Relaxed structures from a DFT study of MeSO3H adsorbed on bare β-Mo2N(001)

They can include metastable forms and reference structures, such as a clean host or a free molecule. Learned potentials proposed many of the starting structures, and made any amorphous part.

A slab (CH4Mo64N32O3S), relaxed in r2SCAN+rVV10 with the first 48 atoms held:
105
Lattice="12.0144 0 0 0 12.0144 0 0 0 27" pbc="T T F"
Mo 3.004 0 5
Mo 9.011 0 5
Mo 0 3.004 5
Mo 6.007 3.004 5
Mo 3.004 6.007 5
Mo 9.011 6.007 5
Mo 0 9.011 5
Mo 6.007 9.011 5
N 4.505 1.502 5.111
N 10.513 1.502 5.111
N 1.502 4.505 5.111
N 7.509 4.505 5.111
N 4.505 7.509 5.111
N 10.513 7.509 5.111
N 1.502 10.513 5.111
N 7.509 10.513 5.111
Mo 0 0 5.221
Mo 6.007 0 5.221
Mo 3.004 3.004 5.221
Mo 9.011 3.004 5.221
Mo 0 6.007 5.221
Mo 6.007 6.007 5.221
Mo 3.004 9.011 5.221
Mo 9.011 9.011 5.221
Mo 1.502 1.502 6.975
Mo 7.509 1.502 6.975
Mo 4.505 4.505 6.975
Mo 10.513 4.505 6.975
Mo 1.502 7.509 6.975
Mo 7.509 7.509 6.975
Mo 4.505 10.513 6.975
Mo 10.513 10.513 6.975
N 3.004 0 7.085
N 9.011 0 7.085
N 0 3.004 7.085
N 6.007 3.004 7.085
N 3.004 6.007 7.085
N 9.011 6.007 7.085
N 0 9.011 7.085
N 6.007 9.011 7.085
Mo 4.505 1.502 7.196
Mo 10.513 1.502 7.196
Mo 1.502 4.505 7.196
Mo 7.509 4.505 7.196
Mo 4.505 7.509 7.196
Mo 10.513 7.509 7.196
Mo 1.502 10.513 7.196
Mo 7.509 10.513 7.196
N 1.506 1.505 9.046
N 7.507 1.501 9.077
N 4.504 4.494 9.076
N 10.51 4.504 9.081
N 1.503 7.511 9.078
N 7.505 7.504 9.086
N 4.502 10.518 9.077
N 10.519 10.517 9.084
Mo 0.014 0.017 9.184
Mo 5.999 0.007 9.19
Mo 3.013 2.99 9.17
Mo 9.01 3.007 9.184
Mo 6.002 5.994 9.187
Mo 12.007 6.011 9.18
Mo 3.003 9.014 9.184
Mo 9.014 9.011 9.186
Mo 3.002 0.007 9.322
Mo 0.007 2.99 9.314
Mo 6.01 3.001 9.311
Mo 3 6.003 9.301
Mo 9.008 6.005 9.309
Mo 0.001 9.01 9.305
Mo 6.01 9.013 9.305
Mo 9.011 12.01 9.305
Mo 4.498 1.489 11.012
Mo 10.495 1.495 10.972
Mo 1.501 4.535 10.972
Mo 7.515 4.503 10.967
Mo 4.502 7.516 10.969
Mo 10.511 7.506 10.972
Mo 1.492 10.489 10.96
Mo 7.507 10.508 10.971
Mo 1.47 1.459 11.096
Mo 7.533 1.496 11.064
Mo 10.533 4.49 11.068
Mo 4.541 4.583 11.066
Mo 1.508 7.491 11.067
Mo 7.511 7.518 11.073
Mo 4.517 10.489 11.062
Mo 10.491 10.487 11.071
N 2.99 3.024 11.279
N 6.025 11.999 11.35
N 11.984 11.988 11.344
N 9.014 3.009 11.372
N 6.032 6.033 11.383
N 12.002 6.016 11.363
N 3.001 9.007 11.369
N 9.006 9.002 11.379
H 3.004 3.748 13.157
O 4.253 1.351 13.322
O 1.775 1.308 13.372
S 3.019 1.792 13.948
O 2.994 3.341 14.087
H 3.07 0.234 15.648
C 3.055 1.322 15.632
H 2.159 1.707 16.112
H 3.957 1.732 16.079

A slab (CH4Mo64N32O3S), relaxed in r2SCAN+rVV10 with the first 48 atoms held:
105
Lattice="12.0144 0 0 0 12.0144 0 0 0 27" pbc="T T F"
Mo 3.004 0 5
Mo 9.011 0 5
Mo 0 3.004 5
Mo 6.007 3.004 5
Mo 3.004 6.007 5
Mo 9.011 6.007 5
Mo 0 9.011 5
Mo 6.007 9.011 5
N 4.505 1.502 5.111
N 10.513 1.502 5.111
N 1.502 4.505 5.111
N 7.509 4.505 5.111
N 4.505 7.509 5.111
N 10.513 7.509 5.111
N 1.502 10.513 5.111
N 7.509 10.513 5.111
Mo 0 0 5.221
Mo 6.007 0 5.221
Mo 3.004 3.004 5.221
Mo 9.011 3.004 5.221
Mo 0 6.007 5.221
Mo 6.007 6.007 5.221
Mo 3.004 9.011 5.221
Mo 9.011 9.011 5.221
Mo 1.502 1.502 6.975
Mo 7.509 1.502 6.975
Mo 4.505 4.505 6.975
Mo 10.513 4.505 6.975
Mo 1.502 7.509 6.975
Mo 7.509 7.509 6.975
Mo 4.505 10.513 6.975
Mo 10.513 10.513 6.975
N 3.004 0 7.085
N 9.011 0 7.085
N 0 3.004 7.085
N 6.007 3.004 7.085
N 3.004 6.007 7.085
N 9.011 6.007 7.085
N 0 9.011 7.085
N 6.007 9.011 7.085
Mo 4.505 1.502 7.196
Mo 10.513 1.502 7.196
Mo 1.502 4.505 7.196
Mo 7.509 4.505 7.196
Mo 4.505 7.509 7.196
Mo 10.513 7.509 7.196
Mo 1.502 10.513 7.196
Mo 7.509 10.513 7.196
N 1.502 1.513 9.077
N 7.508 1.496 9.089
N 4.526 4.502 9.052
N 10.527 4.506 9.081
Mo 6.012 6.004 9.131
N 1.503 7.523 9.06
N 7.511 7.512 9.067
Mo 3.002 9.006 9.093
N 4.513 10.509 9.06
N 10.509 10.511 9.087
Mo 12.001 0.007 9.186
Mo 3.013 3.033 9.179
Mo 9.008 3 9.187
Mo 0.036 6.026 9.195
Mo 8.996 9.012 9.19
Mo 6.008 11.999 9.188
Mo 9.02 0.011 9.315
Mo 6.002 3.022 9.311
Mo 12.008 2.996 9.319
Mo 3.031 6.011 9.278
Mo 9.013 6.001 9.302
Mo 0.011 8.995 9.319
Mo 6.031 9.034 9.293
Mo 2.997 12.008 9.291
Mo 4.502 1.502 10.961
Mo 10.498 1.501 10.962
Mo 7.486 4.529 10.966
Mo 10.514 7.521 10.979
Mo 4.523 7.553 10.963
Mo 1.509 10.495 10.958
Mo 7.516 10.531 10.965
Mo 1.525 1.376 11.056
Mo 7.495 1.536 11.074
Mo 1.405 4.423 11.051
Mo 4.378 4.521 11.108
Mo 10.422 4.518 11.066
Mo 1.583 7.314 11.122
Mo 7.573 7.537 11.056
Mo 10.547 10.494 11.07
Mo 4.543 10.584 11.05
N 6.022 6.006 11.242
N 2.983 9.053 11.183
N 2.979 2.935 11.31
N 11.921 6.005 11.33
N 6.031 0.022 11.388
N 8.997 2.999 11.387
N 9.015 9.044 11.384
N 11.988 12.008 11.386
O 1.036 4.142 12.979
O 3.667 5.143 13.075
S 3.065 6.548 13.136
O 4.232 7.526 13.12
H 1.774 3.678 13.39
C 2.517 6.584 14.838
H 1.688 5.882 14.914
H 2.192 7.601 15.053
H 3.358 6.291 15.467

A slab (CH4Mo64N32O3S), relaxed in r2SCAN+rVV10 with the first 48 atoms held:
105
Lattice="12.0144 0 0 0 12.0144 0 0 0 27" pbc="T T F"
Mo 3.004 0 5
Mo 9.011 0 5
Mo 0 3.004 5
Mo 6.007 3.004 5
Mo 3.004 6.007 5
Mo 9.011 6.007 5
Mo 0 9.011 5
Mo 6.007 9.011 5
N 4.505 1.502 5.111
N 10.513 1.502 5.111
N 1.502 4.505 5.111
N 7.509 4.505 5.111
N 4.505 7.509 5.111
N 10.513 7.509 5.111
N 1.502 10.513 5.111
N 7.509 10.513 5.111
Mo 0 0 5.221
Mo 6.007 0 5.221
Mo 3.004 3.004 5.221
Mo 9.011 3.004 5.221
Mo 0 6.007 5.221
Mo 6.007 6.007 5.221
Mo 3.004 9.011 5.221
Mo 9.011 9.011 5.221
Mo 1.502 1.502 6.975
Mo 7.509 1.502 6.975
Mo 4.505 4.505 6.975
Mo 10.513 4.505 6.975
Mo 1.502 7.509 6.975
Mo 7.509 7.509 6.975
Mo 4.505 10.513 6.975
Mo 10.513 10.513 6.975
N 3.004 0 7.085
N 9.011 0 7.085
N 0 3.004 7.085
N 6.007 3.004 7.085
N 3.004 6.007 7.085
N 9.011 6.007 7.085
N 0 9.011 7.085
N 6.007 9.011 7.085
Mo 4.505 1.502 7.196
Mo 10.513 1.502 7.196
Mo 1.502 4.505 7.196
Mo 7.509 4.505 7.196
Mo 4.505 7.509 7.196
Mo 10.513 7.509 7.196
Mo 1.502 10.513 7.196
Mo 7.509 10.513 7.196
N 4.507 10.52 9.047
Mo -0.001 -0.001 9.13
Mo 5.992 0 9.054
N 1.49 1.5 9.052
N 7.505 1.489 9.079
N 4.504 4.492 9.079
N 10.505 4.497 9.091
N 1.508 7.513 9.085
N 7.509 7.513 9.082
N 10.515 10.502 9.066
Mo 3.005 2.959 9.221
Mo 8.996 2.986 9.203
Mo 6.013 6.012 9.178
Mo 12.007 6.009 9.177
Mo 3.029 9.028 9.195
Mo 9.04 8.994 9.186
Mo 9.011 0.006 9.294
Mo 0.022 2.994 9.317
Mo 6.082 3.093 9.267
Mo 3.002 6.006 9.298
Mo 9.01 6.011 9.311
Mo 0.001 9.009 9.302
Mo 5.988 9.026 9.303
Mo 2.964 11.977 9.288
Mo 1.442 10.493 10.948
Mo 7.504 10.5 10.937
Mo 10.503 1.475 10.966
Mo 1.505 4.511 10.971
Mo 7.52 4.55 10.956
Mo 4.499 7.501 10.968
Mo 10.511 7.501 10.969
Mo 1.638 1.492 11.114
Mo 4.592 1.498 11.123
Mo 7.559 1.653 11.097
Mo 10.556 4.508 11.073
Mo 4.503 4.579 11.06
Mo 1.476 7.468 11.067
Mo 7.481 7.563 11.065
Mo 4.359 10.488 11.098
Mo 10.437 10.503 11.054
N 6.054 11.914 11.118
N 0 0.014 11.246
N 3.024 3.089 11.364
N 9.072 3.067 11.399
N 6.028 6.036 11.376
N 12.008 6.008 11.386
N 2.942 8.949 11.354
N 9.022 8.981 11.388
O 6.254 1.959 12.683
H 6.196 2.89 12.942
S 3.631 0.559 13.125
O 2.133 0.843 13.148
O 3.914 11.078 13.162
C 4.125 1.048 14.768
H 5.192 0.861 14.86
H 3.901 2.107 14.881
H 3.544 0.446 15.466

A slab (CH4Mo64N32O3S), relaxed in rev-vdW-DF2 with the first 48 atoms held:
105
Lattice="12.0456 0 0 0 12.0456 0 0 0 27.0702" pbc="T T F"
Mo 3.012 0 5.013
Mo 9.034 0 5.013
Mo 0 3.012 5.013
Mo 6.023 3.012 5.013
Mo 3.012 6.023 5.013
Mo 9.034 6.023 5.013
Mo 0 9.034 5.013
Mo 6.023 9.034 5.013
N 4.517 1.506 5.124
N 10.54 1.506 5.124
N 1.506 4.517 5.124
N 7.529 4.517 5.124
N 4.517 7.529 5.124
N 10.54 7.529 5.124
N 1.506 10.54 5.124
N 7.529 10.54 5.124
Mo 0 0 5.235
Mo 6.023 0 5.235
Mo 3.012 3.012 5.235
Mo 9.034 3.012 5.235
Mo 0 6.023 5.235
Mo 6.023 6.023 5.235
Mo 3.012 9.034 5.235
Mo 9.034 9.034 5.235
Mo 1.506 1.506 6.993
Mo 7.529 1.506 6.993
Mo 4.517 4.517 6.993
Mo 10.54 4.517 6.993
Mo 1.506 7.529 6.993
Mo 7.529 7.529 6.993
Mo 4.517 10.54 6.993
Mo 10.54 10.54 6.993
N 3.012 0 7.103
N 9.034 0 7.103
N 0 3.012 7.103
N 6.023 3.012 7.103
N 3.012 6.023 7.103
N 9.034 6.023 7.103
N 0 9.034 7.103
N 6.023 9.034 7.103
Mo 4.517 1.506 7.215
Mo 10.54 1.506 7.215
Mo 1.506 4.517 7.215
Mo 7.529 4.517 7.215
Mo 4.517 7.529 7.215
Mo 10.54 7.529 7.215
Mo 1.506 10.54 7.215
Mo 7.529 10.54 7.215
N 1.508 1.507 9.073
N 7.528 1.505 9.104
N 4.518 4.508 9.1
N 10.539 4.515 9.107
N 1.507 7.53 9.104
N 7.526 7.526 9.11
N 4.515 10.545 9.105
N 10.545 10.544 9.109
Mo 0.011 0.014 9.207
Mo 6.016 0.005 9.216
Mo 3.021 2.999 9.19
Mo 9.035 3.014 9.207
Mo 6.018 6.013 9.209
Mo 12.039 6.025 9.202
Mo 3.013 9.036 9.207
Mo 9.037 9.035 9.208
Mo 3.011 0.007 9.339
Mo 0.006 2.999 9.334
Mo 6.024 3.008 9.329
Mo 3.008 6.019 9.321
Mo 9.032 6.021 9.329
Mo 0.003 9.034 9.325
Mo 6.024 9.035 9.325
Mo 9.035 12.043 9.326
Mo 4.513 1.493 11.047
Mo 10.524 1.499 11.011
Mo 1.508 4.548 11.011
Mo 7.532 4.516 11.007
Mo 4.515 7.534 11.011
Mo 10.538 7.527 11.012
Mo 1.497 10.519 11
Mo 7.528 10.535 11.012
Mo 1.482 1.471 11.127
Mo 7.551 1.502 11.098
Mo 10.554 4.507 11.101
Mo 4.543 4.584 11.1
Mo 1.509 7.517 11.101
Mo 7.53 7.534 11.104
Mo 4.525 10.516 11.097
Mo 10.523 10.518 11.103
N 3.002 3.028 11.294
N 9.037 3.016 11.391
N 6.042 6.043 11.401
N 12.035 6.032 11.38
N 3.008 9.03 11.388
N 9.03 9.026 11.395
N 6.04 12.031 11.373
N 12.022 12.025 11.364
H 3.006 3.851 13.232
O 1.768 1.356 13.402
O 4.271 1.39 13.36
S 3.025 1.838 13.99
O 3.003 3.401 14.158
H 3.065 0.245 15.682
C 3.051 1.342 15.682
H 3.959 1.749 16.14
H 2.146 1.726 16.165

A slab (CH4Mo64N32O3S), relaxed in vdW-DF2 with the first 48 atoms held:
105
Lattice="12.3616 0 0 0 12.3616 0 0 0 27.7803" pbc="T T F"
Mo 3.091 0 5.144
Mo 9.271 0 5.144
Mo 0 3.091 5.144
Mo 6.181 3.091 5.144
Mo 3.091 6.181 5.144
Mo 9.271 6.181 5.144
Mo 0 9.271 5.144
Mo 6.181 9.271 5.144
N 4.635 1.545 5.259
N 10.817 1.545 5.259
N 1.545 4.635 5.259
N 7.726 4.635 5.259
N 4.635 7.726 5.259
N 10.817 7.726 5.259
N 1.545 10.817 5.259
N 7.726 10.817 5.259
Mo 0 0 5.372
Mo 6.181 0 5.372
Mo 3.091 3.091 5.372
Mo 9.271 3.091 5.372
Mo 0 6.181 5.372
Mo 6.181 6.181 5.372
Mo 3.091 9.271 5.372
Mo 9.271 9.271 5.372
Mo 1.545 1.545 7.177
Mo 7.726 1.545 7.177
Mo 4.635 4.635 7.177
Mo 10.817 4.635 7.177
Mo 1.545 7.726 7.177
Mo 7.726 7.726 7.177
Mo 4.635 10.817 7.177
Mo 10.817 10.817 7.177
N 3.091 0 7.29
N 9.271 0 7.29
N 0 3.091 7.29
N 6.181 3.091 7.29
N 3.091 6.181 7.29
N 9.271 6.181 7.29
N 0 9.271 7.29
N 6.181 9.271 7.29
Mo 4.635 1.545 7.404
Mo 10.817 1.545 7.404
Mo 1.545 4.635 7.404
Mo 7.726 4.635 7.404
Mo 4.635 7.726 7.404
Mo 10.817 7.726 7.404
Mo 1.545 10.817 7.404
Mo 7.726 10.817 7.404
N 1.551 1.55 9.325
N 7.723 1.544 9.358
Mo 3.102 3.08 9.432
N 4.634 4.622 9.352
N 10.815 4.634 9.361
N 1.546 7.729 9.356
N 7.721 7.721 9.367
N 4.633 10.823 9.358
N 10.824 10.824 9.367
Mo 0.017 0.022 9.467
Mo 6.173 0.007 9.471
Mo 9.272 3.093 9.459
Mo 6.172 6.167 9.463
Mo 12.353 6.184 9.453
Mo 3.091 9.275 9.457
Mo 9.273 9.272 9.46
Mo 3.087 0.005 9.63
Mo 0.002 3.072 9.624
Mo 6.184 3.089 9.622
Mo 3.087 6.177 9.609
Mo 9.271 6.181 9.62
Mo 6.185 9.276 9.614
Mo 12.358 9.267 9.615
Mo 9.268 12.355 9.617
Mo 4.626 1.54 11.349
Mo 10.792 1.539 11.321
Mo 7.734 4.633 11.316
Mo 1.557 4.661 11.317
Mo 4.629 7.737 11.316
Mo 10.815 7.722 11.321
Mo 1.534 10.786 11.31
Mo 7.721 10.815 11.321
Mo 1.498 1.483 11.433
Mo 7.747 1.546 11.408
Mo 10.838 4.621 11.411
Mo 4.686 4.727 11.41
Mo 1.55 7.704 11.408
Mo 7.729 7.735 11.416
Mo 4.639 10.794 11.405
Mo 10.792 10.786 11.415
N 3.077 3.111 11.579
N 9.274 3.098 11.7
N 6.211 6.214 11.719
N 12.35 6.188 11.689
N 3.084 9.265 11.695
N 9.264 9.261 11.707
N 6.196 12.348 11.681
N 12.319 12.325 11.682
H 3.077 3.924 13.744
O 1.813 1.406 13.801
O 4.335 1.43 13.794
S 3.074 1.859 14.424
O 3.058 3.459 14.639
H 3.074 0.254 16.13
C 3.069 1.343 16.142
H 2.165 1.73 16.605
H 3.966 1.738 16.611

A slab (CH4Mo64N32O3S), relaxed in rev-vdW-DF2 with the first 48 atoms held:
105
Lattice="12.0456 0 0 0 12.0456 0 0 0 27.0702" pbc="T T F"
Mo 3.012 0 5.013
Mo 9.034 0 5.013
Mo 0 3.012 5.013
Mo 6.023 3.012 5.013
Mo 3.012 6.023 5.013
Mo 9.034 6.023 5.013
Mo 0 9.034 5.013
Mo 6.023 9.034 5.013
N 4.517 1.506 5.124
N 10.54 1.506 5.124
N 1.506 4.517 5.124
N 7.529 4.517 5.124
N 4.517 7.529 5.124
N 10.54 7.529 5.124
N 1.506 10.54 5.124
N 7.529 10.54 5.124
Mo 0 0 5.235
Mo 6.023 0 5.235
Mo 3.012 3.012 5.235
Mo 9.034 3.012 5.235
Mo 0 6.023 5.235
Mo 6.023 6.023 5.235
Mo 3.012 9.034 5.235
Mo 9.034 9.034 5.235
Mo 1.506 1.506 6.993
Mo 7.529 1.506 6.993
Mo 4.517 4.517 6.993
Mo 10.54 4.517 6.993
Mo 1.506 7.529 6.993
Mo 7.529 7.529 6.993
Mo 4.517 10.54 6.993
Mo 10.54 10.54 6.993
N 3.012 0 7.103
N 9.034 0 7.103
N 0 3.012 7.103
N 6.023 3.012 7.103
N 3.012 6.023 7.103
N 9.034 6.023 7.103
N 0 9.034 7.103
N 6.023 9.034 7.103
Mo 4.517 1.506 7.215
Mo 10.54 1.506 7.215
Mo 1.506 4.517 7.215
Mo 7.529 4.517 7.215
Mo 4.517 7.529 7.215
Mo 10.54 7.529 7.215
Mo 1.506 10.54 7.215
Mo 7.529 10.54 7.215
Mo 6.007 0.002 9.101
N 1.5 1.509 9.075
N 7.526 1.498 9.1
N 4.515 4.509 9.1
N 10.534 4.511 9.115
N 1.509 7.532 9.109
N 7.526 7.533 9.107
N 4.515 10.546 9.073
N 10.543 10.534 9.096
Mo 0.004 0.006 9.171
Mo 3.017 2.975 9.234
Mo 9.023 2.993 9.225
Mo 6.024 6.027 9.199
Mo 12.039 6.023 9.2
Mo 3.031 9.05 9.215
Mo 9.055 9.02 9.207
Mo 9.036 0.007 9.316
Mo 0.016 2.999 9.337
Mo 6.085 3.091 9.286
Mo 3.008 6.022 9.318
Mo 9.033 6.027 9.328
Mo 0.004 9.038 9.322
Mo 6.008 9.054 9.324
Mo 2.977 12.014 9.307
Mo 10.525 1.488 11.01
Mo 1.509 4.523 11.011
Mo 7.54 4.563 10.995
Mo 4.511 7.522 11.006
Mo 10.541 7.522 11.008
Mo 1.451 10.514 10.991
Mo 7.529 10.528 10.983
Mo 1.605 1.468 11.145
Mo 7.551 1.641 11.128
Mo 10.569 4.521 11.105
Mo 4.514 4.58 11.09
Mo 1.481 7.487 11.099
Mo 7.509 7.576 11.097
Mo 4.386 10.523 11.132
Mo 10.478 10.528 11.089
Mo 4.6 1.516 11.154
N 6.068 11.952 11.17
N 12.032 0.003 11.294
N 3.015 3.074 11.367
N 9.079 3.061 11.414
N 6.039 6.049 11.388
N 12.035 6.021 11.403
N 2.957 8.979 11.369
N 9.046 9.008 11.406
O 6.25 1.983 12.721
H 6.2 2.936 12.95
S 3.628 0.572 13.166
O 2.113 0.854 13.185
O 3.921 11.105 13.193
C 4.11 1.043 14.834
H 5.189 0.881 14.922
H 3.855 2.102 14.967
H 3.538 0.406 15.52

A slab (CH4Mo64N32O3S), relaxed in vdW-DF2 with the first 48 atoms held:
105
Lattice="12.3616 0 0 0 12.3616 0 0 0 27.7803" pbc="T T F"
Mo 3.091 0 5.144
Mo 9.271 0 5.144
Mo 0 3.091 5.144
Mo 6.181 3.091 5.144
Mo 3.091 6.181 5.144
Mo 9.271 6.181 5.144
Mo 0 9.271 5.144
Mo 6.181 9.271 5.144
N 4.635 1.545 5.259
N 10.817 1.545 5.259
N 1.545 4.635 5.259
N 7.726 4.635 5.259
N 4.635 7.726 5.259
N 10.817 7.726 5.259
N 1.545 10.817 5.259
N 7.726 10.817 5.259
Mo 0 0 5.372
Mo 6.181 0 5.372
Mo 3.091 3.091 5.372
Mo 9.271 3.091 5.372
Mo 0 6.181 5.372
Mo 6.181 6.181 5.372
Mo 3.091 9.271 5.372
Mo 9.271 9.271 5.372
Mo 1.545 1.545 7.177
Mo 7.726 1.545 7.177
Mo 4.635 4.635 7.177
Mo 10.817 4.635 7.177
Mo 1.545 7.726 7.177
Mo 7.726 7.726 7.177
Mo 4.635 10.817 7.177
Mo 10.817 10.817 7.177
N 3.091 0 7.29
N 9.271 0 7.29
N 0 3.091 7.29
N 6.181 3.091 7.29
N 3.091 6.181 7.29
N 9.271 6.181 7.29
N 0 9.271 7.29
N 6.181 9.271 7.29
Mo 4.635 1.545 7.404
Mo 10.817 1.545 7.404
Mo 1.545 4.635 7.404
Mo 7.726 4.635 7.404
Mo 4.635 7.726 7.404
Mo 10.817 7.726 7.404
Mo 1.545 10.817 7.404
Mo 7.726 10.817 7.404
N 7.722 1.539 9.338
N 1.536 1.555 9.323
N 4.636 4.631 9.343
N 4.651 10.811 9.33
Mo 6.193 12.354 9.28
Mo 3.074 3.11 9.387
N 10.809 4.628 9.374
N 1.551 7.734 9.367
N 7.721 7.72 9.368
N 10.816 10.822 9.367
Mo 0.014 0.024 9.472
Mo 9.248 3.067 9.49
Mo 6.178 6.172 9.467
Mo 12.357 6.186 9.455
Mo 3.115 9.292 9.473
Mo 9.274 9.263 9.462
Mo 9.265 0.025 9.624
Mo 0.013 3.072 9.627
Mo 6.262 3.14 9.601
Mo 3.086 6.174 9.608
Mo 9.275 6.184 9.623
Mo 6.176 9.294 9.62
Mo 12.347 9.263 9.613
Mo 3.064 12.336 9.587
Mo 4.627 1.507 11.233
Mo 10.845 1.536 11.317
Mo 1.57 4.631 11.303
Mo 7.742 4.683 11.318
Mo 4.625 7.712 11.313
Mo 10.813 7.726 11.313
Mo 1.471 10.762 11.293
Mo 7.678 10.835 11.274
Mo 1.604 1.429 11.448
Mo 4.7 4.686 11.391
Mo 10.877 4.655 11.416
Mo 1.525 7.672 11.41
Mo 7.725 7.779 11.413
Mo 4.484 10.796 11.442
Mo 10.762 10.79 11.408
N 6.204 12.347 11.399
Mo 7.851 1.682 11.524
N 3.084 3.133 11.536
N 9.364 3.187 11.724
N 6.213 6.215 11.719
N 12.359 6.191 11.72
N 3.029 9.209 11.691
N 9.266 9.268 11.717
N 12.327 12.329 11.681
S 3.849 0.687 13.511
O 7.678 1.499 13.508
O 4.121 11.51 13.528
O 2.318 0.985 13.556
H 8.285 2.022 14.057
H 5.483 1.018 15.203
C 4.403 1.159 15.187
H 4.137 2.204 15.335
H 3.893 0.51 15.898
